Relaxed structures: P63/mmc Ru(0001) on Pm-3m MgPd(111)

3 cells of Ru(0001) on 1 of MgPd(111), with [01-10] along [10-1]; the film is strained by −5.0% and −5.0% in the plane and +2.3% along its normal. The learned potential PET-MAD placed the film on the substrate, for up to three pairs of terminations. DFT then relaxed up to 6 Å on each side of the interface, with the rest of the substrate held and the rest of the film rigid, and the same atoms of each slab alone.

The interface (7 Mg, 7 Pd and 18 Ru atoms), relaxed in r2SCAN+rVV10:
32
Lattice="4.4437 0 0 -2.2219 3.8484 0 0 0 38.4" pbc="T T F"
Mg 0.004 2.569 6.966
Pd 2.224 1.285 8.001
Mg 0.004 0.002 8.741
Pd 0.003 2.566 9.692
Mg 2.224 1.282 10.62
Pd 0.001 0 11.493
Mg 0 2.566 12.39
Pd 2.222 1.283 13.297
Mg 0.002 0 14.22
Pd 0.004 2.567 15.16
Mg 2.226 1.283 15.927
Pd -2.215 3.846 16.925
Mg 0.001 2.566 18.032
Pd 2.22 1.285 18.437
Ru 1.468 0.012 20.665
Ru -0.737 1.292 20.666
Ru 1.476 2.591 20.665
Ru -0.008 0.013 22.806
Ru 2.215 1.292 22.782
Ru -0.009 2.577 22.786
Ru 1.474 0.013 24.971
Ru -0.748 1.296 24.973
Ru 1.474 2.58 24.971
Ru -0.007 0.012 27.179
Ru 2.215 1.294 27.179
Ru -0.007 2.577 27.179
Ru 1.474 0.013 29.363
Ru -0.747 1.296 29.363
Ru 1.474 2.578 29.363
Ru -0.005 0.013 31.494
Ru 2.217 1.296 31.494
Ru -0.005 2.579 31.494

The slab of Pm-3m MgPd(111) alone (7 Mg and 7 Pd atoms), relaxed in r2SCAN+rVV10:
14
Lattice="4.4437 0 0 -2.2219 3.8484 0 0 0 25.6" pbc="T T F"
Mg 0.004 2.569 7.049
Pd 2.224 1.285 8.083
Mg 0.004 0.002 8.823
Pd 0.003 2.566 9.774
Mg 2.224 1.282 10.702
Pd 0.001 0 11.576
Mg 0 2.566 12.472
Pd 2.222 1.283 13.379
Mg 4.442 0.001 14.309
Pd 0.003 2.563 15.188
Mg 2.227 1.279 16.073
Pd -2.22 3.847 17.028
Mg -0.003 2.567 17.985
Pd 2.212 1.288 18.57

The strained slab of P63/mmc Ru(0001) alone (18 Ru atoms), relaxed in r2SCAN+rVV10:
18
Lattice="4.4437 0 0 -2.2219 3.8484 0 0 0 24" pbc="T T F"
Ru 1.48 0.02 6.573
Ru -0.742 1.303 6.573
Ru 1.48 2.586 6.573
Ru 4.437 0.009 8.701
Ru 2.215 1.292 8.701
Ru -0.007 2.575 8.701
Ru 1.476 0.013 10.881
Ru -0.746 1.296 10.881
Ru 1.476 2.578 10.881
Ru -0.006 0.011 13.085
Ru 2.216 1.294 13.085
Ru -0.006 2.577 13.085
Ru 1.475 0.012 15.27
Ru -0.747 1.295 15.27
Ru 1.475 2.578 15.27
Ru -0.005 0.013 17.4
Ru 2.217 1.296 17.4
Ru -0.005 2.578 17.4

The interface (7 Mg, 7 Pd and 18 Ru atoms), relaxed in r2SCAN+rVV10:
32
Lattice="4.4437 0 0 -2.2219 3.8484 0 0 0 38.4" pbc="T T F"
Pd 2.225 1.286 7.115
Mg 0.003 0.002 7.739
Pd 0.003 2.568 8.633
Mg 2.223 1.283 9.62
Pd 0.001 0.001 10.508
Mg 0 2.565 11.371
Pd 2.222 1.283 12.286
Mg 0 0 13.193
Pd 0.001 2.566 14.092
Mg 2.223 1.281 15.073
Pd 2.222 3.847 15.832
Mg -0.003 2.566 16.856
Pd 2.218 1.28 17.963
Mg 4.442 0.001 18.352
Ru 1.52 0.021 20.531
Ru -0.747 1.323 20.533
Ru 1.479 2.556 20.536
Ru 0.007 0.01 22.642
Ru 2.227 1.294 22.662
Ru 0.009 2.577 22.685
Ru 1.491 0.015 24.845
Ru -0.731 1.297 24.845
Ru 1.492 2.58 24.846
Ru 0.007 0.009 27.052
Ru 2.228 1.292 27.052
Ru 0.007 2.575 27.052
Ru 1.488 0.01 29.237
Ru -0.734 1.293 29.237
Ru 1.488 2.576 29.237
Ru 0.008 0.011 31.367
Ru 2.23 1.294 31.367
Ru 0.008 2.576 31.367

The slab of Pm-3m MgPd(111) alone (7 Mg and 7 Pd atoms), relaxed in r2SCAN+rVV10:
14
Lattice="4.4437 0 0 -2.2219 3.8484 0 0 0 25.6" pbc="T T F"
Pd 2.225 1.286 7.049
Mg 0.003 0.002 7.672
Pd 0.003 2.568 8.566
Mg 2.223 1.283 9.553
Pd 0.001 0.001 10.442
Mg 0 2.565 11.305
Pd 2.222 1.283 12.22
Mg 0 0 13.127
Pd 0.007 2.561 14.03
Mg 2.231 1.278 14.919
Pd -2.216 3.845 15.841
Mg 0.012 2.559 16.802
Pd 2.241 1.272 17.543
Mg -2.207 3.84 18.538
